Relaxed structures from a DFT study of N at the Σ7 (21-30)[0001] symmetric tilt grain boundary in hcp Ru

They can include metastable forms and reference structures, such as a clean host or a free molecule. Learned potentials proposed many of the starting structures, and made any amorphous part.

A slab (NRu107, net moment 5.5 μB), relaxed in r2SCAN with the first 16 atoms held:
108
Lattice="4.2623 7.1544 0 -4.2623 7.1544 0 0 0 36.46" pbc="T T F"
Ru 1.067 2.347 16.278
Ru 1.067 9.502 16.278
Ru -1.064 6.462 17.182
Ru 3.198 6.462 17.182
Ru 1.067 4.999 17.436
Ru 1.067 12.153 17.436
Ru -1.064 8.826 17.639
Ru 3.198 8.826 17.639
Ru 1.067 2.718 18.807
Ru -1.064 4.32 18.838
Ru 1.067 9.873 18.807
Ru -1.064 11.473 18.838
Ru -3.195 7.293 19.244
Ru 1.067 7.293 19.244
Ru -1.064 8.841 20.022
Ru 3.198 8.842 20.022
Ru -1.064 4.442 6.503
Ru -1.064 11.596 6.503
Ru 1.067 2.882 6.757
Ru 1.067 10.036 6.757
Ru -1.064 6.93 7.322
Ru 3.198 6.93 7.322
Ru -3.195 5.443 7.581
Ru 1.067 5.443 7.581
Ru -1.064 2.341 8.142
Ru -1.064 9.495 8.142
Ru -3.195 8.003 8.432
Ru 1.067 8.003 8.432
Ru -1.064 4.934 9.027
Ru -1.064 12.088 9.027
Ru 1.067 3.41 9.303
Ru 1.067 10.564 9.303
Ru -1.064 7.469 9.899
Ru 3.198 7.469 9.899
Ru -3.195 5.951 10.221
Ru 1.067 5.951 10.221
Ru -1.064 2.875 10.799
Ru -1.064 10.029 10.799
Ru -3.195 8.494 11.066
Ru 1.067 8.494 11.065
Ru -1.064 5.438 11.723
Ru 3.198 5.438 11.723
Ru 1.067 3.907 11.99
Ru 1.067 11.062 11.99
Ru -1.064 7.978 12.537
Ru 3.198 7.978 12.538
Ru -3.195 6.454 12.91
Ru 1.067 6.454 12.91
Ru -1.064 3.386 13.449
Ru -1.064 10.54 13.45
Ru 1.067 1.853 13.684
Ru 1.067 9.007 13.684
Ru -1.064 5.928 14.39
Ru 3.198 5.928 14.39
Ru 1.067 4.403 14.683
Ru 1.067 11.557 14.683
Ru -1.064 8.488 15.117
Ru 3.198 8.488 15.116
Ru -3.195 6.97 15.552
Ru 1.067 6.971 15.552
Ru -1.064 3.916 16.167
Ru -1.064 11.07 16.167
Ru 1.066 4.817 20.314
Ru 1.068 11.97 20.319
Ru -1.065 6.304 20.597
Ru 3.199 6.304 20.598
Ru 1.067 2.237 21.374
Ru 1.067 9.393 21.376
Ru -1.063 3.787 21.545
Ru -1.065 10.943 21.543
Ru -3.196 6.845 22.102
Ru 1.067 6.847 22.094
Ru -1.064 8.364 22.537
Ru 3.199 8.362 22.535
Ru 1.065 4.296 23.022
Ru 1.067 11.45 23.023
Ru -1.068 5.834 23.307
Ru 3.202 5.834 23.304
Ru -3.197 8.883 23.969
Ru 1.068 8.884 23.975
Ru -1.065 3.266 24.224
Ru -1.065 10.423 24.216
Ru -3.194 6.337 24.807
Ru 1.067 6.336 24.782
Ru -1.064 7.858 25.124
Ru 3.193 7.863 25.145
Ru 1.067 3.789 25.689
Ru 1.073 10.944 25.705
Ru -1.066 5.325 25.986
Ru -1.06 12.46 25.973
Ru -3.19 8.381 26.615
Ru 1.053 8.402 26.62
Ru -1.059 2.769 26.913
Ru -1.055 9.949 26.881
Ru 1.07 5.832 27.43
Ru -3.211 5.826 27.472
Ru 3.194 7.334 27.78
Ru -1.048 7.31 27.862
Ru 1.071 3.256 28.343
Ru 1.053 10.468 28.341
Ru -1.027 4.743 28.608
Ru -1.099 11.975 28.61
Ru 1.12 7.702 29.235
Ru -3.178 7.937 29.176
Ru -1.12 2.226 29.43
Ru -0.997 9.39 29.403
Ru 1.13 5.396 29.944
N -1.37 7.54 29.853

A slab (NRu108, net moment 3.6 μB), relaxed in r2SCAN with the first 16 atoms held:
109
Lattice="4.2623 7.1544 0 -4.2623 7.1544 0 0 0 36.46" pbc="T T F"
Ru 1.067 2.347 16.278
Ru 1.067 9.502 16.278
Ru -1.064 6.462 17.182
Ru 3.198 6.462 17.182
Ru 1.067 4.999 17.436
Ru 1.067 12.153 17.436
Ru -1.064 8.826 17.639
Ru 3.198 8.826 17.639
Ru 1.067 2.718 18.807
Ru -1.064 4.32 18.838
Ru 1.067 9.873 18.807
Ru -1.064 11.473 18.838
Ru -3.195 7.293 19.244
Ru 1.067 7.293 19.244
Ru -1.064 8.841 20.022
Ru 3.198 8.842 20.022
N 2.057 3.544 5.325
Ru -1.077 11.576 6.428
Ru -1.059 4.441 6.518
Ru 1.054 2.862 6.697
Ru 1.054 10.05 6.78
Ru -1.065 6.945 7.332
Ru 3.207 6.924 7.305
Ru -3.187 5.46 7.575
Ru 1.059 5.488 7.615
Ru -1.077 2.329 8.139
Ru -1.055 9.482 8.19
Ru -3.203 8.008 8.411
Ru 1.07 8.004 8.425
Ru -1.068 4.936 9.036
Ru -1.07 12.073 9.018
Ru 1.077 3.419 9.297
Ru 1.069 10.573 9.313
Ru -1.068 7.468 9.895
Ru 3.205 7.47 9.886
Ru -3.197 5.947 10.219
Ru 1.066 5.944 10.211
Ru -1.065 2.877 10.794
Ru -1.064 10.03 10.791
Ru -3.2 8.496 11.06
Ru 1.07 8.493 11.067
Ru -1.062 5.437 11.726
Ru 3.197 5.441 11.723
Ru 1.067 3.909 11.992
Ru 1.064 11.062 11.992
Ru -1.066 7.979 12.538
Ru 3.199 7.977 12.537
Ru -3.196 6.455 12.909
Ru 1.067 6.457 12.91
Ru -1.064 3.385 13.448
Ru -1.064 10.54 13.451
Ru 1.067 1.853 13.682
Ru 1.067 9.007 13.681
Ru -1.064 5.929 14.387
Ru 3.198 5.928 14.383
Ru 1.066 4.401 14.679
Ru 1.067 11.558 14.681
Ru -1.064 8.488 15.116
Ru 3.198 8.489 15.115
Ru -3.196 6.97 15.551
Ru 1.068 6.97 15.553
Ru -1.064 3.916 16.167
Ru -1.065 11.071 16.168
Ru 1.067 4.814 20.316
Ru 1.067 11.969 20.316
Ru -1.064 6.302 20.596
Ru 3.198 6.302 20.596
Ru 1.067 2.236 21.374
Ru 1.067 9.39 21.374
Ru -1.064 3.785 21.547
Ru -1.064 10.939 21.547
Ru -3.195 6.845 22.091
Ru 1.067 6.845 22.091
Ru -1.064 8.362 22.531
Ru 3.198 8.363 22.53
Ru 1.067 4.296 23.026
Ru 1.067 11.451 23.026
Ru -1.064 5.835 23.304
Ru 3.198 5.835 23.304
Ru -3.195 8.877 23.977
Ru 1.067 8.877 23.977
Ru -1.064 3.266 24.227
Ru -1.064 10.42 24.227
Ru -3.195 6.339 24.78
Ru 1.067 6.339 24.78
Ru -1.064 7.86 25.15
Ru 3.198 7.861 25.15
Ru 1.067 3.784 25.695
Ru 1.067 10.938 25.695
Ru -1.064 5.31 25.962
Ru -1.064 12.464 25.962
Ru -3.195 8.41 26.614
Ru 1.067 8.41 26.614
Ru -1.064 2.785 26.909
Ru -1.064 9.94 26.909
Ru -3.195 5.826 27.438
Ru 1.067 5.826 27.438
Ru -1.064 7.34 27.795
Ru 3.198 7.34 27.794
Ru 1.067 3.287 28.351
Ru 1.067 10.441 28.351
Ru -1.064 4.813 28.643
Ru -1.064 11.968 28.643
Ru -3.196 7.732 29.194
Ru 1.067 7.732 29.194
Ru -1.064 2.22 29.444
Ru -1.064 9.374 29.444
Ru -3.195 5.5 29.959
Ru 1.067 5.501 29.959

A slab (NRu108, net moment 5.1 μB), relaxed in r2SCAN with the first 16 atoms held:
109
Lattice="4.2623 7.1544 0 -4.2623 7.1544 0 0 0 36.46" pbc="T T F"
Ru 1.067 2.347 16.278
Ru 1.067 9.502 16.278
Ru -1.064 6.462 17.182
Ru 3.198 6.462 17.182
Ru 1.067 4.999 17.436
Ru 1.067 12.153 17.436
Ru -1.064 8.826 17.639
Ru 3.198 8.826 17.639
Ru 1.067 2.718 18.807
Ru -1.064 4.32 18.838
Ru 1.067 9.873 18.807
Ru -1.064 11.473 18.838
Ru -3.195 7.293 19.244
Ru 1.067 7.293 19.244
Ru -1.064 8.841 20.022
Ru 3.198 8.842 20.022
Ru -1.064 4.443 6.503
Ru -1.064 11.597 6.503
Ru 1.067 2.882 6.757
Ru 1.067 10.037 6.757
Ru -1.064 6.93 7.322
Ru 3.198 6.93 7.322
Ru -3.195 5.443 7.581
Ru 1.067 5.443 7.581
Ru -1.064 2.341 8.142
Ru -1.064 9.496 8.142
Ru -3.195 8.004 8.432
Ru 1.067 8.004 8.432
Ru -1.064 4.934 9.027
Ru -1.064 12.088 9.027
Ru 1.067 3.41 9.303
Ru 1.067 10.565 9.303
Ru -1.064 7.469 9.898
Ru 3.198 7.469 9.898
Ru -3.195 5.951 10.221
Ru 1.067 5.951 10.221
Ru -1.064 2.876 10.798
Ru -1.064 10.03 10.798
Ru -3.195 8.494 11.066
Ru 1.067 8.494 11.066
Ru -1.064 5.438 11.723
Ru 3.198 5.438 11.723
Ru 1.067 3.908 11.99
Ru 1.067 11.062 11.99
Ru -1.064 7.979 12.537
Ru 3.198 7.979 12.537
Ru -3.195 6.455 12.91
Ru 1.067 6.455 12.91
Ru -1.064 3.387 13.449
Ru -1.064 10.541 13.449
Ru 1.067 1.854 13.682
Ru 1.067 9.008 13.682
Ru -1.064 5.929 14.39
Ru 3.198 5.929 14.39
Ru 1.067 4.403 14.684
Ru 1.067 11.557 14.683
Ru -1.064 8.489 15.116
Ru 3.198 8.489 15.116
Ru -3.195 6.971 15.552
Ru 1.067 6.971 15.552
Ru -1.064 3.916 16.168
Ru -1.064 11.07 16.168
Ru 1.067 4.815 20.318
Ru 1.067 11.969 20.318
Ru -1.065 6.303 20.6
Ru 3.199 6.303 20.6
Ru 1.067 2.236 21.373
Ru 1.067 9.391 21.375
Ru -1.065 3.784 21.546
Ru -1.064 10.938 21.546
Ru -3.195 6.847 22.096
Ru 1.067 6.846 22.094
Ru -1.063 8.364 22.534
Ru 3.196 8.364 22.533
Ru 1.067 4.297 23.02
Ru 1.067 11.45 23.023
Ru -1.063 5.833 23.304
Ru 3.197 5.833 23.304
Ru -3.195 8.88 23.977
Ru 1.067 8.882 23.981
Ru -1.062 3.27 24.226
Ru -1.067 10.424 24.226
Ru -3.195 6.335 24.781
Ru 1.067 6.337 24.783
Ru -1.063 7.857 25.148
Ru 3.197 7.857 25.148
Ru 1.067 3.792 25.697
Ru 1.067 10.944 25.698
Ru -1.062 5.318 25.977
Ru -1.066 12.473 25.977
Ru -3.195 8.392 26.605
Ru 1.067 8.4 26.593
Ru -1.071 2.776 26.901
Ru -1.057 9.93 26.901
Ru -3.195 5.844 27.449
Ru 1.067 5.827 27.46
Ru -1.053 7.354 27.795
Ru 3.187 7.353 27.794
Ru 1.067 3.254 28.314
Ru 1.067 10.434 28.354
Ru -1.065 4.796 28.631
Ru -1.064 11.95 28.63
Ru -3.196 7.751 29.193
Ru 1.066 7.859 29.369
Ru -1.037 2.256 29.451
Ru -1.093 9.411 29.451
Ru 1.066 5.365 29.999
Ru -3.197 5.491 29.965
N 1.065 6.947 30.922

A slab (NRu107, net moment 6.8 μB), relaxed in r2SCAN with the first 16 atoms held:
108
Lattice="4.2623 7.1544 0 -4.2623 7.1544 0 0 0 36.46" pbc="T T F"
Ru 1.067 2.347 16.278
Ru 1.067 9.502 16.278
Ru -1.064 6.462 17.182
Ru 3.198 6.462 17.182
Ru 1.067 4.999 17.436
Ru 1.067 12.153 17.436
Ru -1.064 8.826 17.639
Ru 3.198 8.826 17.639
Ru 1.067 2.718 18.807
Ru -1.064 4.32 18.838
Ru 1.067 9.873 18.807
Ru -1.064 11.473 18.838
Ru -3.195 7.293 19.244
Ru 1.067 7.293 19.244
Ru -1.064 8.841 20.022
Ru 3.198 8.842 20.022
Ru -1.064 4.442 6.503
Ru -1.064 11.597 6.503
Ru 1.067 2.882 6.756
Ru 1.067 10.037 6.756
Ru -1.064 6.93 7.322
Ru 3.198 6.93 7.322
Ru -3.195 5.443 7.58
Ru 1.067 5.443 7.58
Ru -1.064 2.341 8.142
Ru -1.064 9.495 8.142
Ru -3.195 8.003 8.432
Ru 1.067 8.003 8.432
Ru -1.064 4.934 9.027
Ru -1.064 12.088 9.027
Ru 1.067 3.41 9.303
Ru 1.067 10.565 9.303
Ru -1.064 7.469 9.898
Ru 3.198 7.469 9.898
Ru -3.195 5.951 10.221
Ru 1.067 5.951 10.221
Ru -1.064 2.875 10.798
Ru -1.064 10.03 10.798
Ru -3.195 8.494 11.066
Ru 1.067 8.494 11.066
Ru -1.064 5.438 11.723
Ru 3.198 5.438 11.723
Ru 1.067 3.908 11.99
Ru 1.067 11.062 11.99
Ru -1.064 7.978 12.538
Ru 3.198 7.978 12.537
Ru -3.195 6.455 12.91
Ru 1.067 6.455 12.91
Ru -1.064 3.386 13.449
Ru -1.064 10.541 13.449
Ru 1.067 1.853 13.683
Ru 1.067 9.008 13.683
Ru -1.064 5.928 14.39
Ru 3.198 5.928 14.39
Ru 1.067 4.403 14.683
Ru 1.067 11.557 14.683
Ru -1.064 8.488 15.116
Ru 3.198 8.488 15.116
Ru -3.195 6.971 15.552
Ru 1.067 6.971 15.552
Ru -1.064 3.916 16.168
Ru -1.064 11.07 16.167
Ru 1.066 4.815 20.317
Ru 1.067 11.97 20.317
Ru -1.064 6.303 20.598
Ru 3.197 6.302 20.602
Ru 1.067 2.236 21.373
Ru 1.067 9.389 21.375
Ru -1.064 3.786 21.544
Ru -1.064 10.94 21.544
Ru -3.195 6.845 22.098
Ru 1.065 6.847 22.096
Ru -1.067 8.361 22.535
Ru 3.2 8.359 22.532
Ru 1.067 4.293 23.026
Ru 1.066 11.448 23.022
Ru -1.066 5.831 23.299
Ru 3.2 5.832 23.3
Ru -3.197 8.879 23.977
Ru 1.068 8.879 23.977
Ru -1.06 3.265 24.224
Ru -1.065 10.42 24.222
Ru -3.199 6.331 24.799
Ru 1.063 6.335 24.782
Ru 3.199 7.856 25.147
Ru -1.066 7.859 25.154
Ru 1.079 3.784 25.705
Ru 1.068 10.94 25.687
Ru -1.071 5.312 25.957
Ru -1.076 12.467 25.983
Ru -3.184 8.39 26.634
Ru 1.072 8.401 26.622
Ru -1.067 2.777 26.887
Ru -1.052 9.924 26.877
Ru 1.046 5.847 27.439
Ru -3.189 5.845 27.457
Ru -1.053 7.341 27.807
Ru 3.187 7.337 27.782
Ru 1.093 10.463 28.302
Ru 1.068 3.23 28.393
Ru -1.073 4.803 28.586
Ru -1.053 11.985 28.622
Ru -3.215 7.819 29.165
Ru 1.057 7.697 29.263
Ru -1.141 2.245 29.42
Ru -0.925 9.422 29.441
N 2.201 3.839 30.013
Ru 0.937 5.386 29.977

A slab (NRu108, net moment 4.6 μB), relaxed in r2SCAN with the first 16 atoms held:
109
Lattice="4.2623 7.1544 0 -4.2623 7.1544 0 0 0 36.46" pbc="T T F"
Ru 1.067 2.347 16.278
Ru 1.067 9.502 16.278
Ru -1.064 6.462 17.182
Ru 3.198 6.462 17.182
Ru 1.067 4.999 17.436
Ru 1.067 12.153 17.436
Ru -1.064 8.826 17.639
Ru 3.198 8.826 17.639
Ru 1.067 2.718 18.807
Ru -1.064 4.32 18.838
Ru 1.067 9.873 18.807
Ru -1.064 11.473 18.838
Ru -3.195 7.293 19.244
Ru 1.067 7.293 19.244
Ru -1.064 8.841 20.022
Ru 3.198 8.842 20.022
Ru -1.064 4.443 6.503
Ru -1.064 11.597 6.503
Ru 1.067 2.882 6.756
Ru 1.067 10.037 6.756
Ru -1.064 6.93 7.322
Ru 3.198 6.93 7.322
Ru -3.195 5.443 7.58
Ru 1.067 5.443 7.58
Ru -1.064 2.341 8.142
Ru -1.064 9.496 8.142
Ru -3.195 8.003 8.432
Ru 1.067 8.004 8.432
Ru -1.064 4.934 9.027
Ru -1.064 12.088 9.027
Ru 1.067 3.41 9.303
Ru 1.067 10.565 9.303
Ru -1.064 7.469 9.898
Ru 3.198 7.469 9.898
Ru -3.195 5.951 10.221
Ru 1.067 5.951 10.221
Ru -1.064 2.875 10.798
Ru -1.064 10.03 10.798
Ru -3.195 8.494 11.066
Ru 1.067 8.494 11.066
Ru -1.064 5.438 11.723
Ru 3.198 5.438 11.723
Ru 1.067 3.908 11.99
Ru 1.067 11.062 11.99
Ru -1.064 7.979 12.537
Ru 3.198 7.979 12.537
Ru -3.195 6.455 12.91
Ru 1.067 6.455 12.91
Ru -1.064 3.387 13.449
Ru -1.064 10.541 13.449
Ru 1.067 1.854 13.682
Ru 1.067 9.008 13.682
Ru -1.064 5.929 14.39
Ru 3.198 5.928 14.39
Ru 1.067 4.403 14.683
Ru 1.067 11.557 14.683
Ru -1.064 8.488 15.116
Ru 3.198 8.488 15.116
Ru -3.195 6.971 15.552
Ru 1.067 6.971 15.552
Ru -1.064 3.916 16.167
Ru -1.064 11.07 16.167
Ru 1.067 4.814 20.317
Ru 1.067 11.969 20.316
Ru -1.064 6.302 20.594
Ru 3.198 6.302 20.593
Ru 1.067 2.237 21.372
Ru 1.067 9.391 21.375
Ru -1.064 3.784 21.549
Ru -1.065 10.939 21.549
Ru -3.196 6.845 22.087
Ru 1.067 6.846 22.09
Ru -1.066 8.364 22.532
Ru 3.2 8.364 22.532
Ru 1.067 4.297 23.025
Ru 1.067 11.45 23.027
Ru -1.065 5.837 23.305
Ru 3.199 5.837 23.305
Ru -3.196 8.879 23.982
Ru 1.067 8.877 23.977
Ru -1.066 3.264 24.223
Ru -1.063 10.418 24.223
Ru -3.196 6.343 24.786
Ru 1.067 6.343 24.781
Ru -1.063 7.862 25.151
Ru 3.196 7.862 25.151
Ru 1.067 3.785 25.686
Ru 1.067 10.931 25.703
Ru -1.06 5.307 25.96
Ru -1.068 12.461 25.96
Ru -3.196 8.4 26.596
Ru 1.067 8.414 26.62
Ru -1.063 2.795 26.919
Ru -1.065 9.949 26.919
Ru -3.196 5.792 27.408
Ru 1.067 5.829 27.444
Ru -1.071 7.333 27.786
Ru 3.204 7.333 27.787
Ru 1.067 3.326 28.369
Ru 1.067 10.422 28.374
Ru -1.081 4.829 28.634
Ru -1.047 11.983 28.633
Ru 1.066 7.757 29.197
Ru -3.195 7.711 29.266
Ru -1.003 2.21 29.464
Ru -1.126 9.364 29.465
Ru -3.196 5.492 29.951
Ru 1.068 5.551 29.963
N 1.068 2.295 30.119

A slab (NRu108, net moment 4.7 μB), relaxed in r2SCAN with the first 16 atoms held:
109
Lattice="4.2623 7.1544 0 -4.2623 7.1544 0 0 0 36.46" pbc="T T F"
Ru 1.067 2.347 16.278
Ru 1.067 9.502 16.278
Ru -1.064 6.462 17.182
Ru 3.198 6.462 17.182
Ru 1.067 4.999 17.436
Ru 1.067 12.153 17.436
Ru -1.064 8.826 17.639
Ru 3.198 8.826 17.639
Ru 1.067 2.718 18.807
Ru -1.064 4.32 18.838
Ru 1.067 9.873 18.807
Ru -1.064 11.473 18.838
Ru -3.195 7.293 19.244
Ru 1.067 7.293 19.244
Ru -1.064 8.841 20.022
Ru 3.198 8.842 20.022
Ru -1.064 4.443 6.503
Ru -1.064 11.597 6.503
Ru 1.067 2.882 6.756
Ru 1.067 10.037 6.756
Ru -1.064 6.93 7.322
Ru 3.198 6.93 7.322
Ru -3.195 5.443 7.58
Ru 1.067 5.443 7.58
Ru -1.064 2.341 8.142
Ru -1.064 9.495 8.142
Ru -3.195 8.003 8.432
Ru 1.067 8.003 8.432
Ru -1.064 4.934 9.027
Ru -1.064 12.088 9.027
Ru 1.067 3.41 9.303
Ru 1.067 10.565 9.303
Ru -1.064 7.469 9.898
Ru 3.198 7.469 9.898
Ru -3.195 5.951 10.221
Ru 1.067 5.951 10.221
Ru -1.064 2.875 10.798
Ru -1.064 10.03 10.798
Ru -3.195 8.494 11.066
Ru 1.067 8.494 11.066
Ru -1.064 5.438 11.723
Ru 3.198 5.438 11.723
Ru 1.067 3.908 11.99
Ru 1.067 11.062 11.99
Ru -1.064 7.978 12.537
Ru 3.198 7.978 12.537
Ru -3.195 6.455 12.91
Ru 1.067 6.455 12.91
Ru -1.064 3.386 13.449
Ru -1.064 10.541 13.449
Ru 1.067 1.853 13.682
Ru 1.067 9.008 13.682
Ru -1.064 5.928 14.39
Ru 3.198 5.928 14.39
Ru 1.067 4.403 14.683
Ru 1.067 11.557 14.683
Ru -1.064 8.488 15.116
Ru 3.198 8.488 15.116
Ru -3.195 6.971 15.552
Ru 1.067 6.971 15.552
Ru -1.064 3.916 16.168
Ru -1.064 11.07 16.167
Ru 1.066 4.813 20.319
Ru 1.067 11.97 20.316
Ru -1.064 6.303 20.597
Ru 3.198 6.302 20.601
Ru 1.067 2.236 21.375
Ru 1.067 9.389 21.376
Ru -1.065 3.785 21.545
Ru -1.063 10.939 21.546
Ru -3.195 6.847 22.091
Ru 1.066 6.848 22.094
Ru -1.066 8.362 22.533
Ru 3.198 8.36 22.531
Ru 1.067 4.295 23.023
Ru 1.066 11.45 23.024
Ru -1.063 5.834 23.298
Ru 3.197 5.833 23.299
Ru -3.196 8.878 23.978
Ru 1.068 8.876 23.98
Ru -1.061 3.265 24.231
Ru -1.065 10.422 24.226
Ru -3.198 6.335 24.778
Ru 1.064 6.336 24.781
Ru -1.066 7.863 25.16
Ru 3.201 7.858 25.152
Ru 1.077 3.781 25.708
Ru 1.07 10.94 25.687
Ru -1.069 5.312 25.95
Ru -1.077 12.467 25.982
Ru -3.192 8.409 26.62
Ru 1.071 8.397 26.619
Ru -1.066 2.782 26.898
Ru -1.051 9.93 26.891
Ru -3.187 5.845 27.424
Ru 1.05 5.84 27.441
Ru 3.187 7.344 27.8
Ru -1.056 7.35 27.815
Ru 1.087 10.425 28.328
Ru 1.06 3.266 28.358
Ru -1.102 4.817 28.62
Ru -1.035 11.986 28.651
Ru -3.2 7.716 29.194
Ru 1.053 7.704 29.249
Ru -1.093 2.205 29.448
Ru -0.992 9.428 29.462
N 2.132 3.831 30.018
Ru 0.923 5.424 29.985
Ru -3.133 5.513 29.968

A slab (NRu108, net moment 5.5 μB), relaxed in r2SCAN with the first 16 atoms held:
109
Lattice="4.2623 7.1544 0 -4.2623 7.1544 0 0 0 36.46" pbc="T T F"
Ru 1.067 2.347 16.278
Ru 1.067 9.502 16.278
Ru -1.064 6.462 17.182
Ru 3.198 6.462 17.182
Ru 1.067 4.999 17.436
Ru 1.067 12.153 17.436
Ru -1.064 8.826 17.639
Ru 3.198 8.826 17.639
Ru 1.067 2.718 18.807
Ru -1.064 4.32 18.838
Ru 1.067 9.873 18.807
Ru -1.064 11.473 18.838
Ru -3.195 7.293 19.244
Ru 1.067 7.293 19.244
Ru -1.064 8.841 20.022
Ru 3.198 8.842 20.022
Ru -1.041 4.462 6.488
Ru -1.046 11.64 6.482
N -2.077 8.466 6.71
Ru 1.097 10.052 6.74
Ru 1.022 2.894 6.756
Ru -1.072 6.902 7.237
Ru 3.18 6.914 7.314
Ru -3.197 5.411 7.576
Ru 1.069 5.442 7.579
Ru -1.077 2.351 8.151
Ru -1.046 9.527 8.152
Ru -3.212 8.001 8.427
Ru 1.088 7.999 8.438
Ru -1.062 4.94 9.029
Ru -1.065 12.069 9.02
Ru 1.05 3.422 9.317
Ru 1.078 10.559 9.31
Ru -1.053 7.463 9.911
Ru 3.198 7.474 9.904
Ru 1.065 5.95 10.216
Ru -3.199 5.957 10.209
Ru -1.069 2.878 10.806
Ru -1.072 10.028 10.787
Ru -3.185 8.49 11.057
Ru 1.073 8.492 11.067
Ru -1.068 5.439 11.717
Ru 3.198 5.44 11.717
Ru 1.067 3.909 11.995
Ru 1.064 11.059 11.991
Ru -1.064 7.979 12.533
Ru 3.201 7.979 12.535
Ru -3.196 6.454 12.909
Ru 1.069 6.453 12.911
Ru -1.063 3.386 13.452
Ru -1.063 10.541 13.452
Ru 1.068 1.854 13.682
Ru 1.065 9.007 13.682
Ru -1.066 5.928 14.39
Ru 3.199 5.927 14.392
Ru 1.067 4.403 14.682
Ru 1.067 11.558 14.682
Ru -1.064 8.488 15.116
Ru 3.199 8.489 15.115
Ru -3.196 6.97 15.551
Ru 1.067 6.971 15.551
Ru -1.064 3.915 16.166
Ru -1.064 11.07 16.166
Ru 1.067 4.814 20.316
Ru 1.066 11.969 20.316
Ru -1.064 6.302 20.596
Ru 3.198 6.302 20.596
Ru 1.067 2.236 21.374
Ru 1.067 9.39 21.374
Ru -1.065 3.785 21.547
Ru -1.065 10.939 21.547
Ru -3.196 6.844 22.091
Ru 1.067 6.844 22.091
Ru -1.065 8.362 22.531
Ru 3.198 8.362 22.531
Ru 1.067 4.295 23.026
Ru 1.066 11.45 23.026
Ru -1.065 5.834 23.305
Ru 3.198 5.834 23.305
Ru -3.196 8.876 23.977
Ru 1.066 8.877 23.978
Ru -1.065 3.265 24.227
Ru -1.065 10.419 24.227
Ru -3.196 6.338 24.78
Ru 1.066 6.338 24.78
Ru -1.065 7.859 25.15
Ru 3.198 7.859 25.15
Ru 1.067 3.783 25.695
Ru 1.066 10.937 25.695
Ru -1.065 5.308 25.962
Ru -1.065 12.463 25.962
Ru -3.196 8.409 26.614
Ru 1.066 8.409 26.614
Ru -1.065 2.784 26.909
Ru -1.065 9.938 26.909
Ru -3.196 5.825 27.438
Ru 1.066 5.825 27.438
Ru -1.065 7.339 27.795
Ru 3.198 7.339 27.795
Ru 1.066 3.286 28.351
Ru 1.066 10.441 28.351
Ru -1.065 4.812 28.643
Ru -1.065 11.967 28.643
Ru -3.196 7.731 29.194
Ru 1.066 7.731 29.194
Ru -1.065 2.218 29.444
Ru -1.065 9.373 29.444
Ru -3.196 5.5 29.959
Ru 1.066 5.5 29.959
